Relaxed surfaces of NiCo7 (P-6m2)

Miller indices refer to the conventional cell with roughly a = 5.0 Å, c = 4.0 Å. A slab's termination, or an adsorbate's site, needn't be the most stable one. Unless it was free, the lattice is the bulk crystal's, which may come from another functional.

A (0001) slab (21 Co and 3 Ni atoms, net moment 39.9 μB), relaxed in r2SCAN with the first 12 atoms held:
24
Lattice="4.9499 0 0 -2.475 4.2867 0 0 0 24.0306" pbc="T T F"
Ni 0 0 5.757
Co -1.236 2.144 5.809
Co 1.236 2.144 5.809
Co 0 4.285 5.809
Co 1.239 0.715 7.728
Co 3.711 0.715 7.728
Co 0 2.858 7.726
Co 2.475 2.856 7.728
Ni 0 0 9.764
Co 2.475 0.004 9.764
Co 1.241 2.141 9.764
Co 3.709 2.141 9.764
Co 1.24 0.716 11.741
Co 3.71 0.716 11.741
Co 0 2.858 11.743
Co 2.475 2.855 11.741
Ni 0 0 13.759
Co 2.475 0 13.778
Co -1.238 2.143 13.778
Co 1.238 2.143 13.778
Co 1.236 0.714 15.704
Co 3.714 0.714 15.704
Co 2.475 2.86 15.704
Co 0 2.858 15.765

A (0001) slab with H2O added as an adsorbate (63 Co, 2 H, 9 Ni and 1 O atoms, net moment 120.8 μB), relaxed in r2SCAN with the first 36 atoms held:
75
Lattice="0 8.5735 0 -7.4249 4.2867 0 0 0 24.0306" pbc="T T F"
Ni 0 0 5.757
Co -3.714 2.144 5.809
Co -1.236 2.144 5.809
Co -4.95 4.285 5.809
Ni -2.475 4.287 5.757
Co 0 4.285 5.809
Co -6.188 6.431 5.809
Co -3.711 6.431 5.809
Co -1.239 6.431 5.809
Ni -4.95 8.573 5.757
Co -2.475 8.572 5.809
Co -6.186 10.717 5.809
Co -1.239 0.715 7.728
Co -4.95 2.858 7.726
Co -2.475 2.856 7.728
Co 0 2.858 7.726
Co -6.186 5.002 7.728
Co -3.714 5.002 7.728
Co -1.236 5.002 7.728
Co -4.95 7.143 7.728
Co -2.475 7.145 7.726
Co 0 7.143 7.728
Co -6.189 9.289 7.728
Co -3.711 9.289 7.728
Ni 0 0 9.764
Co -3.709 2.141 9.764
Co -1.241 2.141 9.764
Co -4.95 4.291 9.764
Ni -2.475 4.287 9.764
Co 0 4.291 9.764
Co -6.184 6.428 9.764
Co -3.716 6.428 9.764
Co -1.234 6.428 9.764
Ni -4.95 8.573 9.764
Co -2.475 8.578 9.764
Co -6.191 10.715 9.764
Co -1.242 0.719 11.747
Co -4.95 2.857 11.743
Co -2.473 2.852 11.747
Co -0.001 2.857 11.741
Co -6.183 5.006 11.747
Co -3.715 5.003 11.74
Co -1.232 5.002 11.747
Co -4.952 7.138 11.747
Co -2.475 7.145 11.743
Co 0 7.141 11.74
Co -6.194 9.289 11.747
Co -3.709 9.29 11.74
Co -1.223 2.152 13.804
Co -4.948 4.285 13.78
Ni -2.478 4.288 13.756
Co -0.002 4.264 13.809
Co -6.209 6.441 13.81
Co -3.711 6.43 13.781
Co -1.239 6.432 13.78
Ni -4.948 8.575 13.751
Co -2.476 8.572 13.783
Ni -0.001 8.571 13.755
Co -6.187 10.719 13.78
Co -3.714 10.717 13.783
Co -2.487 2.861 15.698
Co -6.174 4.985 15.694
Co -3.714 5.003 15.713
Co -1.245 5.02 15.696
Co -4.929 7.145 15.692
Co -6.175 9.306 15.69
Co -3.711 9.289 15.708
Co -1.24 9.275 15.699
Co -7.423 11.429 15.713
Co -4.949 2.857 15.8
Co -2.474 7.145 15.799
Co -0.001 2.858 15.931
O -7.337 7.183 18.103
H -6.502 6.749 18.323
H -7.211 8.115 18.327

A (0001) slab with H2O added as an adsorbate (63 Co, 2 H, 9 Ni and 1 O atoms, net moment 120.7 μB), relaxed in r2SCAN with the first 36 atoms held:
75
Lattice="0 8.5735 0 -7.4249 4.2867 0 0 0 24.0306" pbc="T T F"
Co -4.95 2.858 5.742
Co 0 2.858 5.742
Co -2.475 7.145 5.742
Co -1.236 0.714 5.802
Co -2.475 2.859 5.802
Co -6.189 5 5.802
Co -3.711 5 5.802
Co -1.239 5 5.802
Co -4.95 7.146 5.802
Co 0 7.146 5.802
Co -6.186 9.287 5.802
Co -3.714 9.287 5.802
Ni 0 0 7.747
Co -3.713 2.143 7.731
Co -1.237 2.143 7.731
Co -4.95 4.287 7.731
Ni -2.475 4.287 7.747
Co 0 4.287 7.731
Co -6.188 6.43 7.731
Co -3.712 6.43 7.731
Co -1.238 6.43 7.731
Ni -4.95 8.573 7.747
Co -2.475 8.573 7.731
Co -6.187 10.717 7.731
Co -1.239 0.716 9.764
Co -4.95 2.858 9.764
Co -2.475 2.856 9.764
Co 0 2.858 9.764
Co -6.186 5.002 9.764
Co -3.714 5.002 9.764
Co -1.236 5.002 9.764
Co -4.95 7.142 9.764
Co -2.475 7.145 9.764
Co 0 7.142 9.764
Co -6.189 9.289 9.764
Co -3.711 9.289 9.764
Co -3.709 2.143 11.739
Co -1.243 2.14 11.733
Co -4.949 4.291 11.739
Co -6.183 6.426 11.729
Co -3.718 6.428 11.733
Co -1.23 6.429 11.739
Co -7.423 8.582 11.739
Co -2.477 8.58 11.73
Co -6.193 10.714 11.732
Ni -2.472 4.288 11.763
Ni -4.955 8.575 11.77
Ni -0.001 8.568 11.77
Co -2.475 2.857 13.781
Co -6.186 5.005 13.781
Co -3.713 5.002 13.78
Co -1.235 5.004 13.784
Co -7.423 7.145 13.779
Co -4.951 7.139 13.782
Co -2.473 7.147 13.78
Co -6.188 9.307 13.813
Co -3.708 9.288 13.78
Co -1.242 9.29 13.783
Co -7.409 11.422 13.814
Co -4.966 11.422 13.803
Ni -0.006 0.021 15.743
Co -3.702 2.145 15.689
Co -1.239 2.144 15.705
Co -4.943 4.297 15.686
Co -0.006 4.268 15.695
Co -6.188 6.432 15.706
Co -3.713 6.429 15.705
Co -1.256 6.434 15.697
Ni -4.936 8.556 15.741
Co -2.476 8.572 15.706
Ni -2.479 4.285 15.757
Co -6.189 10.717 15.824
O -6.207 10.683 18.027
H -5.437 10.145 18.256
H -5.984 11.586 18.291

A (0001) slab with H2O added as an adsorbate (63 Co, 2 H, 9 Ni and 1 O atoms, net moment 120.8 μB), relaxed in r2SCAN with the first 36 atoms held:
75
Lattice="0 8.5735 0 -7.4249 4.2867 0 0 0 24.0306" pbc="T T F"
Co -4.95 2.858 5.742
Co 0 2.858 5.742
Co -2.475 7.145 5.742
Co -1.236 0.714 5.802
Co -2.475 2.859 5.802
Co -6.189 5 5.802
Co -3.711 5 5.802
Co -1.239 5 5.802
Co -4.95 7.146 5.802
Co 0 7.146 5.802
Co -6.186 9.287 5.802
Co -3.714 9.287 5.802
Ni 0 0 7.747
Co -3.713 2.143 7.731
Co -1.237 2.143 7.731
Co -4.95 4.287 7.731
Ni -2.475 4.287 7.747
Co 0 4.287 7.731
Co -6.188 6.43 7.731
Co -3.712 6.43 7.731
Co -1.238 6.43 7.731
Ni -4.95 8.573 7.747
Co -2.475 8.573 7.731
Co -6.187 10.717 7.731
Co -1.239 0.716 9.764
Co -4.95 2.858 9.764
Co -2.475 2.856 9.764
Co 0 2.858 9.764
Co -6.186 5.002 9.764
Co -3.714 5.002 9.764
Co -1.236 5.002 9.764
Co -4.95 7.142 9.764
Co -2.475 7.145 9.764
Co 0 7.142 9.764
Co -6.189 9.289 9.764
Co -3.711 9.289 9.764
Co -3.707 2.14 11.732
Co -1.244 2.135 11.741
Co -4.952 4.295 11.741
Co 0 4.291 11.733
Co -6.18 6.423 11.742
Co -3.715 6.427 11.733
Co -1.228 6.428 11.742
Co -2.471 8.582 11.742
Co -6.197 10.715 11.742
Ni 0 0 11.767
Ni -2.474 4.286 11.764
Ni -4.948 8.573 11.763
Co -1.227 0.708 13.808
Co -4.944 2.855 13.772
Co -2.473 2.851 13.785
Co 0 2.86 13.775
Co -6.196 4.994 13.802
Co -3.715 5.003 13.783
Co -1.231 5.002 13.784
Co -4.946 7.139 13.781
Co -2.476 7.143 13.78
Co -6.191 9.287 13.781
Co -3.705 9.289 13.786
Co -7.424 11.441 13.803
Co -3.714 2.145 15.706
Co -1.239 2.161 15.693
Co -4.93 4.285 15.689
Co -6.174 6.448 15.684
Co -3.712 6.427 15.707
Co -1.244 6.411 15.692
Co -7.42 8.572 15.708
Co -2.49 8.569 15.697
Co -6.172 10.699 15.683
Ni -2.473 4.286 15.759
Ni -4.948 8.572 15.759
Ni -0.001 8.573 15.888
O -7.398 4.284 18.057
H -6.776 4.986 18.292
H -6.95 12.032 18.286

A (0001) slab with NH3 added as an adsorbate (63 Co, 3 H, 1 N and 9 Ni atoms, net moment 120.8 μB), relaxed in r2SCAN with the first 36 atoms held:
76
Lattice="0 8.5735 0 -7.4249 4.2867 0 0 0 24.0306" pbc="T T F"
Ni 0 0 5.757
Co -3.714 2.144 5.809
Co -1.236 2.144 5.809
Co -4.95 4.285 5.809
Ni -2.475 4.287 5.757
Co 0 4.285 5.809
Co -6.188 6.431 5.809
Co -3.711 6.431 5.809
Co -1.239 6.431 5.809
Ni -4.95 8.573 5.757
Co -2.475 8.572 5.809
Co -6.186 10.717 5.809
Co -1.239 0.715 7.728
Co -4.95 2.858 7.726
Co -2.475 2.856 7.728
Co 0 2.858 7.726
Co -6.186 5.002 7.728
Co -3.714 5.002 7.728
Co -1.236 5.002 7.728
Co -4.95 7.143 7.728
Co -2.475 7.145 7.726
Co 0 7.143 7.728
Co -6.189 9.289 7.728
Co -3.711 9.289 7.728
Ni 0 0 9.764
Co -3.709 2.141 9.764
Co -1.241 2.141 9.764
Co -4.95 4.291 9.764
Ni -2.475 4.287 9.764
Co 0 4.291 9.764
Co -6.184 6.428 9.764
Co -3.716 6.428 9.764
Co -1.234 6.428 9.764
Ni -4.95 8.573 9.764
Co -2.475 8.578 9.764
Co -6.191 10.715 9.764
Co -1.242 0.717 11.74
Co -4.95 2.858 11.737
Co -2.477 2.852 11.748
Co 0 2.858 11.743
Co -6.181 5.002 11.748
Co -3.72 5.003 11.748
Co -1.234 5.003 11.74
Co -4.95 7.14 11.74
Co -2.475 7.145 11.744
Co -6.192 9.293 11.748
Co -3.708 9.293 11.748
Co -7.423 11.425 11.748
Ni -0.003 0.001 13.753
Co -1.235 2.143 13.78
Co -3.736 2.157 13.808
Co -4.95 4.26 13.808
Ni -2.473 4.289 13.753
Co -0.002 4.284 13.78
Co -6.189 6.433 13.78
Co -3.712 6.433 13.781
Co -1.241 6.43 13.781
Ni -4.95 8.57 13.753
Co -2.474 8.571 13.781
Co -6.165 10.73 13.808
Co -1.241 0.716 15.711
Co -2.457 2.858 15.69
Co -6.197 5.017 15.69
Co -3.704 5.016 15.692
Co -1.236 5.003 15.711
Co -4.951 7.142 15.711
Co -0.018 7.145 15.692
Co -6.197 9.272 15.69
Co -3.705 9.273 15.692
Co -0.001 2.858 15.812
Co -2.476 7.145 15.811
Co -4.951 2.858 15.988
N -4.95 2.858 18.08
H -4.081 2.475 18.435
H -5.052 3.802 18.435
H -5.716 10.871 18.436

A (0001) slab with NH3 added as an adsorbate (63 Co, 3 H, 1 N and 9 Ni atoms, net moment 120.6 μB), relaxed in r2SCAN with the first 36 atoms held:
76
Lattice="0 8.5735 0 -7.4249 4.2867 0 0 0 24.0306" pbc="T T F"
Co -4.95 2.858 5.742
Co 0 2.858 5.742
Co -2.475 7.145 5.742
Co -1.236 0.714 5.802
Co -2.475 2.859 5.802
Co -6.189 5 5.802
Co -3.711 5 5.802
Co -1.239 5 5.802
Co -4.95 7.146 5.802
Co 0 7.146 5.802
Co -6.186 9.287 5.802
Co -3.714 9.287 5.802
Ni 0 0 7.747
Co -3.713 2.143 7.731
Co -1.237 2.143 7.731
Co -4.95 4.287 7.731
Ni -2.475 4.287 7.747
Co 0 4.287 7.731
Co -6.188 6.43 7.731
Co -3.712 6.43 7.731
Co -1.238 6.43 7.731
Ni -4.95 8.573 7.747
Co -2.475 8.573 7.731
Co -6.187 10.717 7.731
Co -1.239 0.716 9.764
Co -4.95 2.858 9.764
Co -2.475 2.856 9.764
Co 0 2.858 9.764
Co -6.186 5.002 9.764
Co -3.714 5.002 9.764
Co -1.236 5.002 9.764
Co -4.95 7.142 9.764
Co -2.475 7.145 9.764
Co 0 7.142 9.764
Co -6.189 9.289 9.764
Co -3.711 9.289 9.764
Co -1.24 2.143 11.74
Co -4.953 4.295 11.738
Co -0.001 4.29 11.74
Co -6.183 6.427 11.729
Co -3.721 6.429 11.739
Co -1.231 6.428 11.732
Co -2.473 8.58 11.728
Co -6.192 10.711 11.728
Co -3.707 10.713 11.732
Ni -7.419 4.289 11.77
Ni -2.477 4.288 11.761
Ni -4.948 8.567 11.77
Co -2.474 2.858 13.78
Co -6.188 5.026 13.816
Co -3.714 5.003 13.777
Co -1.237 5.001 13.78
Co -7.404 7.133 13.81
Co -4.972 7.133 13.817
Co -2.476 7.147 13.775
Co -6.188 9.292 13.78
Co -3.708 9.288 13.782
Co -1.242 9.286 13.779
Co -7.423 11.427 13.782
Co -4.953 11.431 13.775
Co -3.711 2.143 15.705
Co -1.249 2.142 15.685
Co -4.94 4.266 15.684
Co -0.005 4.298 15.685
Co -3.689 6.432 15.685
Co -1.236 6.429 15.705
Ni -4.94 8.595 15.741
Co -2.476 8.568 15.704
Ni -0.013 8.555 15.74
Co -6.183 10.721 15.704
Ni -2.472 4.285 15.76
Co -6.187 6.43 15.878
N -6.178 6.427 17.989
H -6.156 5.478 18.345
H -5.365 6.921 18.342
H -7.007 6.884 18.354

A (0001) slab with NH3 added as an adsorbate (63 Co, 3 H, 1 N and 9 Ni atoms, net moment 120.7 μB), relaxed in r2SCAN with the first 36 atoms held:
76
Lattice="0 8.5735 0 -7.4249 4.2867 0 0 0 24.0306" pbc="T T F"
Co -4.95 2.858 5.742
Co 0 2.858 5.742
Co -2.475 7.145 5.742
Co -1.236 0.714 5.802
Co -2.475 2.859 5.802
Co -6.189 5 5.802
Co -3.711 5 5.802
Co -1.239 5 5.802
Co -4.95 7.146 5.802
Co 0 7.146 5.802
Co -6.186 9.287 5.802
Co -3.714 9.287 5.802
Ni 0 0 7.747
Co -3.713 2.143 7.731
Co -1.237 2.143 7.731
Co -4.95 4.287 7.731
Ni -2.475 4.287 7.747
Co 0 4.287 7.731
Co -6.188 6.43 7.731
Co -3.712 6.43 7.731
Co -1.238 6.43 7.731
Ni -4.95 8.573 7.747
Co -2.475 8.573 7.731
Co -6.187 10.717 7.731
Co -1.239 0.716 9.764
Co -4.95 2.858 9.764
Co -2.475 2.856 9.764
Co 0 2.858 9.764
Co -6.186 5.002 9.764
Co -3.714 5.002 9.764
Co -1.236 5.002 9.764
Co -4.95 7.142 9.764
Co -2.475 7.145 9.764
Co 0 7.142 9.764
Co -6.189 9.289 9.764
Co -3.711 9.289 9.764
Co -3.709 2.141 11.732
Co -1.245 2.135 11.744
Co -4.953 4.297 11.744
Co 0 4.291 11.732
Co -6.18 6.422 11.744
Co -3.716 6.428 11.732
Co -1.227 6.428 11.744
Co -2.472 8.584 11.744
Co -6.198 10.715 11.744
Ni 0 0 11.765
Ni -2.475 4.287 11.763
Ni -4.95 8.573 11.763
Co -1.223 0.706 13.805
Co -4.946 2.856 13.773
Co -2.475 2.853 13.782
Co 0 2.862 13.773
Co -6.202 4.993 13.805
Co -3.716 5.004 13.782
Co -1.233 5.003 13.782
Co -4.949 7.14 13.782
Co -2.479 7.142 13.773
Co 0 7.161 13.805
Co -6.192 9.29 13.782
Co -3.709 9.291 13.782
Co -3.712 2.143 15.706
Co -1.245 2.162 15.685
Co -4.93 4.284 15.685
Co 0 4.287 15.706
Co -6.18 6.448 15.685
Co -3.712 6.43 15.706
Co -1.249 6.414 15.685
Co -2.495 8.571 15.685
Co -6.176 10.701 15.685
Ni -2.475 4.287 15.762
Ni -4.95 8.573 15.762
Ni 0 0 15.955
N 0 0 18.003
H -0.821 0.474 18.363
H -6.604 4.761 18.363
H 0 7.625 18.363
